Relaxed structures: Al0.1875Ga0.8125N/GaN on Al0.8125Ga0.1875N(0001)

Each layer is strained to the substrate's lattice, and an alloy is one quasirandom cell.

Bulk Al0.1875Ga0.8125N, strained in its (0001) plane (Al0.1875Ga0.8125N), relaxed in r2SCAN+rVV10:
{"group": "Cm", "cell": {"a": 10.798, "b": 6.234, "c": 10.372, "beta": 90.0}, "sites": [["Al", "2a", 0.1673, 0, 0.6261], ["Al", "2a", 0.3333, 0, 0.874], ["Al", "2a", 0.3335, 0.5, 0.8752], ["Ga", "2a", 0.1666, 0.5, 0.1236], ["Ga", "2a", 0.1669, 0, 0.1233], ["Ga", "2a", 0.1673, 0.5, 0.6253], ["Ga", "2a", 0.3328, 0, 0.3754], ["Ga", "2a", 0.3336, 0.5, 0.3743], ["Ga", "4b", 0.0835, 0.2488, 0.3756], ["Ga", "4b", 0.0835, 0.2496, 0.8735], ["Ga", "4b", 0.416, 0.2499, 0.6265], ["Ga", "4b", 0.4164, 0.2496, 0.1222], ["N", "2a", 0.1669, 0.5, 0.4381], ["N", "2a", 0.167, 0, 0.4439], ["N", "2a", 0.1701, 0.5, 0.9359], ["N", "2a", 0.1704, 0, 0.9363], ["N", "2a", 0.3295, 0, 0.6916], ["N", "2a", 0.3333, 0.5, 0.6937], ["N", "2a", 0.3334, 0, 0.1881], ["N", "2a", 0.3336, 0.5, 0.1871], ["N", "4b", 0.083, 0.2496, 0.1876], ["N", "4b", 0.0851, 0.2446, 0.686], ["N", "4b", 0.4132, 0.2496, 0.9335], ["N", "4b", 0.4164, 0.25, 0.4391]]}

A superlattice of the two layers (6 Al, 42 Ga and 48 N atoms), relaxed in r2SCAN:
96
Lattice="6.234 0 0 -3.117 5.3988 0 0 0 31.2578" pbc="T T T"
N 3.117 3.559 0.647
N 1.561 0.938 0.677
N 4.673 0.938 0.677
N 0 3.562 0.655
Al 0 1.798 1.285
Al 3.117 1.801 1.295
Ga -1.561 4.498 1.304
Ga 1.561 4.498 1.304
N 0 1.8 3.168
N 3.117 1.841 3.189
N -1.592 4.479 3.249
N 1.592 4.479 3.249
Ga 1.559 0.908 3.867
Ga 4.675 0.908 3.867
Ga 0 3.591 3.88
Al 3.117 3.592 3.871
N 1.558 0.903 5.812
N 4.676 0.903 5.812
N 0 3.596 5.824
N 3.117 3.596 5.763
Ga 0 1.797 6.49
Ga 3.117 1.805 6.476
Ga -1.566 4.497 6.474
Ga 1.566 4.497 6.474
N 0 1.797 8.432
N 3.117 1.799 8.421
N -1.561 4.502 8.426
N 1.561 4.502 8.426
Ga 1.561 0.902 9.108
Ga 4.673 0.902 9.108
Ga 0 3.6 9.094
Ga 3.117 3.597 9.097
N 0 3.562 11.043
N 3.117 3.558 11.039
N 1.561 0.937 11.066
N 4.673 0.937 11.066
Al 0 1.797 11.673
Al 3.117 1.8 11.685
Ga -1.56 4.497 11.693
Ga 1.56 4.497 11.693
N 0 1.799 13.556
N 3.117 1.84 13.578
N -1.593 4.479 13.638
N 1.593 4.479 13.638
Ga 1.559 0.907 14.259
Ga 4.675 0.907 14.259
Ga 0 3.591 14.27
Al 3.117 3.59 14.257
N 3.117 3.594 16.149
N 1.558 0.902 16.203
N 4.676 0.902 16.203
N 0 3.595 16.21
Ga 0 1.798 16.879
Ga 3.117 1.807 16.868
Ga -1.567 4.494 16.862
Ga 1.567 4.494 16.862
N 0 1.798 18.822
N 3.117 1.801 18.816
N -1.561 4.497 18.811
N 1.561 4.497 18.811
Ga 1.559 0.898 19.487
Ga 4.674 0.898 19.487
Ga 0 3.6 19.484
Ga 3.117 3.599 19.491
N 1.559 0.899 21.435
N 4.675 0.899 21.435
N 0 3.6 21.432
N 3.117 3.599 21.438
Ga 0 1.8 22.105
Ga 3.117 1.799 22.109
Ga -1.558 4.498 22.108
Ga 1.558 4.498 22.108
N 0 1.8 24.054
N 3.117 1.8 24.056
N -1.558 4.499 24.056
N 1.558 4.499 24.056
Ga 1.558 0.9 24.727
Ga 4.676 0.9 24.727
Ga 0 3.599 24.73
Ga 3.117 3.6 24.73
N 1.558 0.9 26.674
N 4.676 0.9 26.674
N 0 3.6 26.679
N 3.117 3.6 26.679
Ga 0 1.799 27.348
Ga 3.117 1.799 27.346
Ga -1.558 4.501 27.351
Ga 1.558 4.501 27.351
N 0 1.798 29.295
N 3.117 1.798 29.291
N -1.558 4.504 29.3
N 1.558 4.504 29.3
Ga 1.56 0.904 29.976
Ga 4.674 0.904 29.976
Ga 0 3.599 29.967
Ga 3.117 3.597 29.963

A superlattice of the two layers (4 Al, 44 Ga and 48 N atoms), relaxed in r2SCAN:
96
Lattice="6.234 0 0 -3.117 5.3988 0 0 0 31.2578" pbc="T T T"
N 0 1.801 0.627
N 3.117 1.84 0.647
N -1.593 4.479 0.648
N 1.593 4.479 0.648
Ga 1.56 0.899 1.295
Ga 4.674 0.899 1.295
Ga 0 3.602 1.296
Al 3.117 3.6 1.287
N 1.558 0.9 3.235
N 4.676 0.9 3.235
N 0 3.601 3.239
N 3.117 3.601 3.178
Ga 0 1.8 3.903
Ga 3.117 1.808 3.89
Ga -1.566 4.497 3.895
Ga 1.566 4.497 3.895
N 0 1.798 5.843
N 3.117 1.801 5.831
N -1.561 4.502 5.842
N 1.561 4.502 5.842
Ga 1.561 0.904 6.516
Ga 4.673 0.904 6.516
Ga 0 3.6 6.507
Ga 3.117 3.597 6.509
N 3.117 3.558 8.446
N 1.561 0.938 8.471
N 4.673 0.938 8.471
N 0 3.562 8.451
Al 0 1.797 9.077
Al 3.117 1.8 9.088
Ga -1.561 4.498 9.098
Ga 1.561 4.498 9.098
N 0 1.799 10.957
N 3.117 1.84 10.978
N -1.593 4.479 11.038
N 1.593 4.479 11.038
Ga 1.559 0.907 11.656
Ga 4.675 0.907 11.656
Ga 0 3.591 11.666
Al 3.117 3.59 11.657
N 3.117 3.594 13.544
N 1.559 0.902 13.598
N 4.675 0.902 13.598
N 0 3.595 13.604
Ga 0 1.797 14.271
Ga 3.117 1.806 14.261
Ga -1.566 4.494 14.254
Ga 1.566 4.494 14.254
N 0 1.798 16.21
N 3.117 1.801 16.204
N -1.561 4.497 16.199
N 1.561 4.497 16.199
Ga 1.559 0.898 16.873
Ga 4.675 0.898 16.873
Ga 0 3.6 16.871
Ga 3.117 3.599 16.877
N 1.559 0.899 18.817
N 4.675 0.899 18.817
N 0 3.6 18.815
N 3.117 3.599 18.819
Ga 0 1.799 19.485
Ga 3.117 1.799 19.488
Ga -1.558 4.498 19.488
Ga 1.558 4.498 19.488
N 0 1.799 21.43
N 3.117 1.799 21.432
N -1.558 4.499 21.432
N 1.558 4.499 21.432
Ga 1.558 0.9 22.102
Ga 4.676 0.9 22.102
Ga 0 3.598 22.102
Ga 3.117 3.599 22.102
N 1.558 0.9 24.047
N 4.676 0.9 24.046
N 0 3.599 24.047
N 3.117 3.599 24.047
Ga 0 1.8 24.721
Ga 3.117 1.799 24.718
Ga -1.558 4.499 24.718
Ga 1.558 4.499 24.718
N 0 1.8 26.667
N 3.117 1.799 26.662
N -1.558 4.5 26.662
N 1.558 4.5 26.662
Ga 1.56 0.899 27.337
Ga 4.674 0.899 27.337
Ga 0 3.601 27.337
Ga 3.117 3.599 27.332
N 1.561 0.899 29.283
N 4.673 0.899 29.283
N 0 3.603 29.283
N 3.117 3.6 29.273
Ga 0 1.8 29.947
Ga 3.117 1.804 29.956
Ga -1.561 4.498 29.955
Ga 1.561 4.498 29.955
